Relaxed structures: C2/m Sr2Ru3O10(100) on Fm-3m ScS(100)

3 cells of Sr2Ru3O10(100) on 8 of ScS(100), with [011] along [01-3]; the film is strained by +4.3% and −4.2% in the plane and +0.5% along its normal. The learned potential PET-MAD placed the film on the substrate, for up to three pairs of terminations. DFT then relaxed up to 6 Å on each side of the interface, with the rest of the substrate held and the rest of the film rigid, and the same atoms of each slab alone.

The interface (90 O, 27 Ru, 40 S, 40 Sc and 18 Sr atoms), relaxed in r2SCAN+rVV10:
215
Lattice="3.6805 7.3609 0 -11.0414 7.3609 0 0 0 40.32" pbc="T T F"
S -1.841 1.835 6.528
S -5.521 5.516 6.528
S -1.84 5.515 6.528
S 1.84 5.515 6.528
S -9.201 9.196 6.528
S -5.521 9.196 6.528
S -1.841 9.196 6.528
S -5.521 12.876 6.528
Sc -3.681 3.675 6.833
Sc 0 3.675 6.833
Sc -7.361 7.355 6.833
Sc -3.681 7.355 6.833
Sc 0 7.355 6.833
Sc -7.361 11.036 6.833
Sc -3.681 11.036 6.833
Sc -7.361 14.716 6.833
Sc -1.839 1.836 9.213
Sc -5.52 5.517 9.213
Sc -1.839 5.517 9.213
Sc 1.841 5.517 9.213
Sc -9.2 9.197 9.213
Sc -5.52 9.197 9.213
Sc -1.839 9.197 9.213
Sc -5.52 12.878 9.213
S -3.682 3.676 9.295
S -0.001 3.676 9.295
S -7.362 7.356 9.295
S -3.682 7.356 9.295
S -0.001 7.356 9.295
S 3.679 7.356 9.295
S -7.362 11.037 9.295
S -3.682 11.037 9.295
Sc 0 0 11.839
S -1.84 1.84 11.839
Sc -3.68 3.68 11.839
Sc 0 3.68 11.839
S -5.521 5.521 11.839
S -1.84 5.521 11.839
S 1.84 5.521 11.839
Sc -7.361 7.361 11.839
Sc -3.68 7.361 11.839
Sc 0 7.361 11.839
S -9.201 9.201 11.839
S -5.521 9.201 11.839
S -1.84 9.201 11.839
Sc -7.361 11.041 11.839
Sc -3.681 11.041 11.839
S -5.521 12.882 11.839
S -3.623 3.707 14.437
S 0.007 3.702 14.434
S -7.39 7.334 14.393
S -3.652 7.387 14.392
S 0.029 7.389 14.433
S -3.672 11.06 14.412
S -7.376 14.677 14.44
Sc -1.799 1.841 14.474
Sc -5.472 5.517 14.468
Sc -5.482 9.224 14.491
S -7.411 11.009 14.455
Sc -1.788 5.597 14.628
Sc -1.837 9.23 14.622
Sc -9.261 9.198 14.656
Sc -5.595 12.799 14.653
Sc 1.82 5.5 14.751
S -1.803 1.885 16.925
S -5.407 5.494 16.892
S -5.483 9.13 16.898
Sc -7.373 7.205 17.02
S -1.802 5.778 17.061
S -9.301 8.879 17.116
S -1.722 9.478 17.054
S -5.621 12.846 17.144
Sc -3.436 3.869 17.331
S 1.62 5.484 17.276
Sc -0.123 7.755 18.014
Sc 3.189 7.173 18.201
O -6.848 7.191 18.791
Sc -4.922 7.335 18.768
Sc -5.071 10.748 18.914
Sc -8.769 10.642 19.062
O -3.19 3.551 19.182
O 0.344 2.801 19.392
O 1.66 7.941 19.412
O -1.008 7.741 19.644
O -6.819 11.155 19.65
Sc -1.604 2.474 19.761
Sr -0.317 5.288 19.929
O -7.525 13.741 19.911
O -5.053 8.972 19.963
O -3.767 11.654 20.034
Sr -8.794 7.173 20.129
Sr -1.798 10.116 20.061
O -4.241 6.217 20.214
O 1.844 4.41 20.706
O -8.278 9.406 20.714
Ru -7.306 12.264 21.343
Ru 2.304 7.451 21.426
Ru -6.462 9.966 21.402
O 0.456 0.951 21.476
Ru 0.964 2.722 21.53
O -1.99 5.865 21.527
O -0.951 3.401 21.574
O -6.688 6.826 21.63
Ru -4.764 7.587 21.606
O -2.94 8.441 21.568
O 0.465 6.639 21.684
O -5.469 12.927 21.725
O -5.421 4.407 21.816
Ru -7.198 5.067 21.785
Ru -1.21 7.59 21.843
Ru -3.757 5.308 21.913
O -0.605 9.425 22.121
Ru -2.486 2.382 22.376
O -5.339 9.164 22.623
O -7.881 13.52 22.635
O -7.197 11.02 22.825
O -2.981 4.095 23.119
O 1.887 8.26 23.112
O 1.237 3.142 23.232
O -4.404 6.542 23.214
O -3.721 12.039 23.558
Sr -0.659 4.975 23.702
O -1.337 7.434 23.67
Sr -3.009 9.518 23.832
Sr -9.196 6.503 23.918
Sr -5.804 5.828 25.248
Sr 0.33 8.281 25.248
Sr -8.258 10.735 25.248
O 1.091 5.632 25.279
O -7.497 8.085 25.279
O -1.363 10.539 25.279
O -2.068 4.347 25.661
O -4.522 9.254 25.661
O -6.975 14.161 25.661
O -0.908 1.899 25.925
O -3.361 6.807 25.925
O -5.815 11.714 25.925
O -0.762 6.373 27.026
O -9.35 8.827 27.026
O -3.216 11.28 27.026
Ru -0.103 0.62 27.123
Ru -1.49 3.253 27.149
O 0.324 3.898 27.072
Ru -2.557 5.528 27.123
Ru 1.041 5.619 27.137
O -8.263 6.352 27.072
Ru -7.546 8.072 27.137
Ru -3.943 8.16 27.149
O -2.129 8.806 27.072
Ru -5.01 10.435 27.123
Ru -1.412 10.526 27.137
Ru -6.397 13.067 27.149
O -3.295 2.41 27.247
O -4.37 4.88 27.191
O -5.749 7.317 27.247
O 1.764 7.334 27.191
O -6.824 9.787 27.191
O -8.202 12.224 27.247
O -0.7 1.971 28.346
O -3.154 6.879 28.346
O -5.607 11.786 28.346
O -1.983 4.436 28.612
O -4.437 9.343 28.612
O -6.89 14.251 28.612
Sr -6.842 5.413 29.023
O 0.98 5.601 28.993
Sr -0.708 7.867 29.023
O -7.608 8.055 28.993
Sr -9.295 10.32 29.023
O -1.474 10.509 28.993
Sr -3.588 4.66 30.408
Sr 2.546 7.114 30.408
Sr -6.042 9.568 30.408
O -2.707 2.001 30.471
O -5.161 6.908 30.471
O -7.614 11.816 30.471
O -0.083 3.153 30.823
O -2.537 8.061 30.823
O -4.991 12.968 30.823
O -1.31 5.621 31.105
O -9.898 8.075 31.105
O -3.763 10.528 31.105
O -6.153 5.158 31.88
O -0.019 7.612 31.88
O -8.606 10.066 31.88
O 1.376 5.243 32.007
O -7.212 7.696 32.007
O -1.078 10.15 32.007
Ru -2.958 2.025 32.249
Ru -5.412 6.933 32.249
Ru -7.866 11.84 32.249
Ru 0.623 2.128 32.311
Ru -0.4 4.359 32.285
Ru -8.988 6.813 32.285
Ru -1.831 7.035 32.311
Ru -2.854 9.266 32.285
Ru -4.284 11.942 32.311
O -1.16 1.25 32.533
O -2.278 3.744 32.529
O -3.614 6.158 32.533
O -4.732 8.651 32.529
O -6.067 11.065 32.533
O -7.186 13.559 32.529
O -0.927 5.787 33.524
O -9.514 8.241 33.524
O -3.38 10.694 33.524
O 0.297 3.35 33.745
O -8.291 5.804 33.745
O -2.157 8.257 33.745
Sr -4.701 4.301 33.865
Sr 1.433 6.755 33.865
Sr -7.155 9.209 33.865
O -5.777 6.617 33.977
O 0.357 9.07 33.977
O -8.23 11.524 33.977

The strained slab of C2/m Sr2Ru3O10(100) alone (90 O, 27 Ru and 18 Sr atoms), relaxed in r2SCAN+rVV10:
135
Lattice="3.6805 7.3609 0 -11.0414 7.3609 0 0 0 26.88" pbc="T T F"
O -6.509 5.188 6.52
O -0.375 7.641 6.52
O -8.963 10.095 6.52
Sr 1.004 5.145 6.648
Sr -7.584 7.599 6.648
Sr -1.45 10.053 6.648
O -1.535 1.204 6.764
O -3.989 6.111 6.764
O -6.443 11.019 6.764
O -2.779 3.671 6.972
O -5.232 8.578 6.973
O -7.686 13.486 6.971
O -0.081 3.273 8.038
O -1.429 5.681 8.017
O -10.017 8.135 8.016
O -2.534 8.181 8.038
O -3.883 10.588 8.017
O -4.988 13.088 8.038
Ru -1.905 2.411 8.186
Ru -3.307 5.086 8.217
Ru -4.359 7.319 8.186
Ru 2.827 7.539 8.217
Ru -5.761 9.993 8.217
Ru -6.813 12.226 8.186
Ru -6.898 4.961 8.261
Ru -0.764 7.414 8.261
Ru -9.351 9.868 8.261
O -5.071 4.184 8.496
O 1.063 6.638 8.496
O -6.171 6.743 8.544
O -7.525 9.091 8.496
O -0.036 9.196 8.543
O -8.624 11.65 8.544
O -2.407 3.832 9.38
O -4.861 8.74 9.38
O -7.315 13.647 9.381
O -1.215 1.381 9.679
O -3.668 6.288 9.679
O -6.122 11.196 9.679
Sr -0.054 4.785 10.1
O -7.014 4.931 10.078
Sr -8.642 7.239 10.1
O -0.88 7.384 10.078
Sr -2.508 9.693 10.1
O -9.467 9.838 10.078
Sr -5.278 6.034 11.626
Sr 0.856 8.488 11.626
Sr -7.732 10.942 11.626
O -4.517 3.385 11.657
O 1.617 5.838 11.657
O -6.971 8.292 11.657
O -1.542 4.553 12.04
O -10.13 7.007 12.04
O -3.996 9.461 12.04
O -0.382 2.106 12.304
O -2.835 7.013 12.304
O -5.289 11.921 12.304
O -0.237 6.58 13.405
O -8.824 9.034 13.405
O -2.69 11.487 13.405
Ru -4.567 3.372 13.516
Ru -0.964 3.459 13.527
O 0.85 4.105 13.451
Ru -2.03 5.734 13.502
Ru 1.567 5.825 13.516
O -7.737 6.559 13.451
Ru -10.618 8.188 13.502
Ru -7.02 8.279 13.516
Ru -3.417 8.367 13.527
O -1.603 9.012 13.451
Ru -4.484 10.642 13.502
Ru -5.871 13.274 13.527
O -2.769 2.617 13.625
O -3.844 5.087 13.57
O -5.223 7.524 13.625
O 2.29 7.54 13.57
O -6.298 9.994 13.57
O -7.676 12.431 13.625
O -0.174 2.178 14.725
O -2.628 7.085 14.725
O -5.081 11.993 14.725
O -1.457 4.643 14.991
O -10.045 7.096 14.991
O -3.911 9.55 14.991
O -4.629 3.354 15.372
Sr -6.316 5.62 15.402
O 1.506 5.808 15.372
Sr -0.182 8.073 15.402
O -7.082 8.262 15.372
Sr -8.769 10.527 15.402
O -2.181 2.208 16.849
Sr -3.062 4.867 16.787
O -4.635 7.115 16.849
Sr 3.072 7.321 16.787
Sr -5.516 9.774 16.787
O -7.089 12.022 16.849
O 0.443 3.36 17.202
O -8.145 5.814 17.202
O -2.011 8.267 17.202
O -0.784 5.828 17.484
O -9.371 8.281 17.484
O -3.237 10.735 17.484
O -5.627 5.365 18.259
O 0.507 7.819 18.259
O -8.08 10.272 18.259
O -4.232 2.996 18.385
O 1.902 5.449 18.385
O -6.686 7.903 18.385
Ru -2.432 2.232 18.627
Ru -4.886 7.139 18.627
Ru -7.34 12.047 18.627
Ru 1.149 2.334 18.69
Ru 0.126 4.566 18.663
Ru -8.462 7.019 18.663
Ru -1.305 7.242 18.69
Ru -2.328 9.473 18.663
Ru -3.758 12.149 18.69
O -0.634 1.457 18.912
O -1.752 3.951 18.908
O -3.088 6.364 18.912
O -4.206 8.858 18.908
O -5.541 11.272 18.912
O -6.66 13.765 18.908
O -0.4 5.994 19.903
O -8.988 8.447 19.903
O -2.854 10.901 19.903
O 0.823 3.557 20.124
O -7.765 6.01 20.124
O -1.631 8.464 20.124
Sr -4.175 4.508 20.244
Sr 1.959 6.962 20.244
Sr -6.629 9.415 20.244
O -2.797 1.916 20.356
O -5.251 6.824 20.356
O -7.704 11.731 20.356
